Relaxed structures: Fm-3m Cs2TeCl6(100) on Pbcn BiVO4(010)

1 cell of Cs2TeCl6(100) on 2 of BiVO4(010), with [011] along [10-1]; the film is strained by +1.3% and −3.4% in the plane and +1.2% along its normal. The learned potential PET-MAD placed the film on the substrate, for up to three pairs of terminations. DFT then relaxed up to 6 Å on each side of the interface, with the rest of the substrate held and the rest of the film rigid, and the same atoms of each slab alone.

The interface (16 Bi, 24 Cl, 8 Cs, 64 O, 4 Te and 16 V atoms), relaxed in r2SCAN+rVV10:
132
Lattice="5.0138 5.2567 0 -5.0138 5.2567 0 0 0 60.48" pbc="T T F"
O 1.741 2.43 7.27
O -1.748 5.453 7.263
O 3.266 5.453 7.263
O 1.741 7.686 7.27
Bi 0.001 3.939 8.238
V -2.508 6.568 8.219
V 2.506 6.568 8.219
Bi 0.001 9.196 8.238
O -1.226 2.207 9.132
O -3.784 5.672 9.137
O 1.23 5.672 9.137
O -1.226 7.463 9.132
O 1.199 3.08 9.983
O -1.198 4.799 9.98
O 3.816 4.799 9.98
O 1.199 8.337 9.983
V -2.508 3.944 10.82
V 2.506 3.944 10.82
Bi 0 1.316 10.93
Bi 0 6.572 10.93
O -1.792 2.84 11.853
O -3.222 5.048 11.854
O 1.792 5.048 11.854
O -1.792 8.096 11.853
O 0.737 2.415 13.21
O -0.737 5.47 13.21
O 4.276 5.47 13.21
O 0.737 7.671 13.21
Bi -2.507 3.942 14.104
Bi 2.507 3.942 14.104
V 0 1.314 14.257
V 0 6.571 14.257
O -1.279 2.19 15.113
O -3.735 5.695 15.113
O 1.279 5.695 15.113
O -1.279 7.447 15.113
O 1.279 3.066 15.922
O -1.279 4.819 15.922
O 3.735 4.819 15.922
O 1.279 8.323 15.922
V 0 3.942 16.778
V 0 9.199 16.778
Bi -2.507 6.571 16.93
Bi 2.507 6.571 16.93
O -0.737 2.842 17.825
O -4.276 5.043 17.825
O 0.737 5.043 17.825
O -0.737 8.099 17.825
O 1.77 2.415 19.172
O -1.77 5.47 19.172
O 3.244 5.47 19.172
O 1.769 7.671 19.172
Bi 0 3.942 20.067
Bi 0 9.199 20.067
V -2.507 6.571 20.219
V 2.507 6.571 20.219
O -1.228 2.19 21.075
O -3.786 5.695 21.075
O 1.228 5.695 21.075
O -1.228 7.447 21.075
O 1.228 3.066 21.884
O -1.228 4.819 21.884
O 3.786 4.819 21.884
O 1.228 8.323 21.884
V -2.507 3.942 22.74
V 2.507 3.942 22.74
Bi 0 1.314 22.893
Bi 0 6.571 22.893
O -1.77 2.842 23.788
O -3.244 5.043 23.788
O 1.769 5.043 23.788
O -1.77 8.099 23.788
O 0.718 2.415 25.145
O -0.723 5.454 25.137
O 4.301 5.469 25.146
O 0.708 7.662 25.158
Bi -2.502 3.922 26.061
Bi 2.521 3.969 26.062
V 0.002 1.319 26.185
V -0.001 6.544 26.185
O -1.301 2.179 27.016
O -3.699 5.707 27.03
O 1.317 5.707 27.011
O -1.293 7.432 27.04
O -1.272 4.84 27.825
O 1.303 3.051 27.854
O 3.747 4.844 27.852
O 1.303 8.31 27.911
V 0.004 3.945 28.742
Bi -2.496 6.577 28.723
Bi 2.518 6.59 28.843
V -0.005 9.208 28.763
O -0.758 2.821 29.689
O 0.74 5.073 29.694
O -0.79 8.118 29.743
O -4.294 5.068 29.751
Cl 2.359 6.708 31.987
Cs -0.171 9.304 32.484
Te 2.33 6.67 34.689
Cl -0.151 1.376 34.819
Cl -2.651 3.954 34.816
Cl 2.288 4.126 34.795
Cl -0.208 6.701 34.798
Cl 2.322 6.661 37.185
Cs -0.181 4.035 37.339
Cl -2.692 6.655 37.446
Cs -0.187 9.284 37.388
Cl -0.22 1.354 39.995
Cl 2.276 3.95 39.996
Cl -2.651 4.097 39.997
Te -2.695 6.652 39.995
Cl -0.157 6.697 39.995
Cs -0.188 4.029 42.625
Cl -2.696 6.653 42.55
Cs -0.187 9.282 42.616
Cl 2.318 6.653 42.694
Cl -0.157 1.441 45.247
Cl -2.737 3.95 45.248
Cl 2.363 4.097 45.25
Cl -0.22 6.61 45.247
Te 2.319 6.652 45.247
Cl 2.321 6.651 47.811
Cs -0.188 4.024 47.852
Cs -0.188 9.284 47.918
Cl -2.693 6.652 48.033
Cl -0.226 1.44 50.512
Cl 2.335 3.946 50.506
Cl -2.708 4.097 50.504
Cl -0.145 6.6 50.517
Te -2.693 6.652 50.58
Cs -0.192 4.018 52.838
Cl -2.693 6.654 53.179

The strained slab of Fm-3m Cs2TeCl6(100) alone (24 Cl, 8 Cs and 4 Te atoms), relaxed in r2SCAN+rVV10:
36
Lattice="5.0138 5.2567 0 -5.0138 5.2567 0 0 0 34.56" pbc="T T F"
Cl 2.274 6.603 6.732
Cs -0.253 9.217 7.088
Te 2.306 6.629 9.333
Cl -0.16 1.326 9.362
Cl -2.694 3.925 9.378
Cl 2.28 4.072 9.423
Cl -0.241 6.669 9.415
Cl 2.322 6.642 11.874
Cs -0.202 4.01 11.981
Cs -0.196 9.265 12.044
Cl -2.711 6.634 12.096
Cl -0.232 1.337 14.652
Cl 2.264 3.933 14.653
Cl -2.663 4.08 14.655
Te -2.707 6.636 14.652
Cl -0.17 6.681 14.652
Cl -2.709 6.636 17.208
Cs -0.2 4.012 17.283
Cs -0.2 9.265 17.274
Cl 2.306 6.636 17.351
Cl -0.17 1.424 19.904
Cl -2.75 3.933 19.906
Cl 2.351 4.08 19.907
Cl -0.232 6.593 19.905
Te 2.307 6.636 19.905
Cs -0.201 4.007 22.509
Cl 2.309 6.634 22.468
Cs -0.2 9.267 22.575
Cl -2.706 6.635 22.69
Cl -0.239 1.423 25.169
Cl 2.323 3.929 25.163
Cl -2.721 4.08 25.161
Te -2.705 6.636 25.237
Cl -0.157 6.583 25.174
Cs -0.205 4.001 27.495
Cl -2.705 6.637 27.836
